Monoclinic BaPbCu4O6 from first principles

This crystal was built from BaCu2O3 (Cmmm; itself a constructed crystal) by replacing 50% of the Ba by Pb in an ordered pattern.

Structure relaxed by r2SCAN in our DFT code. Relaxed separately: the hybrid HSE06 (our DFT code) and PBEsol (our DFT code).

Computing times, on virtual CPUs of a shared AMD EPYC server
Method | k-points | One run
r2SCAN (our DFT code) | 6×6×6 | 1.9 min on 1 CPU
r2SCAN (VASP) | 6×6×6 | not given
PBEsol (our DFT code) | 6×6×6 | 96 s on 1 CPU
SCAN (VASP) | 6×6×6 | not given
HSE06 (our DFT code) | 6×6×6 | 63 s on 8 CPUs
HSEsol (our DFT code) | 6×6×6 | 78 s on 8 CPUs
One run is the wall time to compute the 12-atom cell from scratch, at fixed geometry with those k-points, plus any analysis of its bands, orbitals and charges, which differs between methods.

A machine-learned potential finds that this structure, once disturbed, distorts and gains at least 8 meV per atom.

The crystal is monoclinic (C2/m). Its primitive cell in extended XYZ format, in Å:
12
Lattice="3.9436 0.0017 3.7685 -3.9436 -0.0017 3.7685 1.9694 -5.7716 0" pbc="T T T"
O 1.972 0.001 1.884
O -1.972 -0.001 1.884
O 1.972 -3.773 1.835
O 1.972 -3.773 5.702
O -0.003 -1.999 5.702
O -0.003 -1.999 1.835
Cu 1.97 -1.894 1.863
Cu 1.97 -1.894 5.674
Cu 0 -3.878 5.674
Cu 0 -3.878 1.863
Pb 0 0 0
Ba 0 0 3.769

Ba has 8 O at 2.73 to 2.78 Å; Cu has 4 O at 1.88 to 1.98 Å; Pb has 8 O at 2.71 to 2.73 Å.

At 0 K, r2SCAN finds it unstable, with imaginary vibration at the zone centre (down to 167i cm⁻¹).

Property | Method and value
Formation energy (eV/atom) | r2SCAN gives −1.119, HSE06 gives −0.863, PBEsol gives −1.007
Volume per atom (Å³) | r2SCAN gives 14.30, HSE06 gives 14.36, PBEsol gives 14.06
Bulk modulus (GPa) | HSE06 gives 99, PBEsol gives 102
Shear modulus (GPa) | HSE06 gives 42, PBEsol gives 41
Debye temperature from elasticity (K) | HSE06 gives 344, PBEsol gives 337

It has no band gap in r2SCAN. It has none in HSE06 or HSEsol either.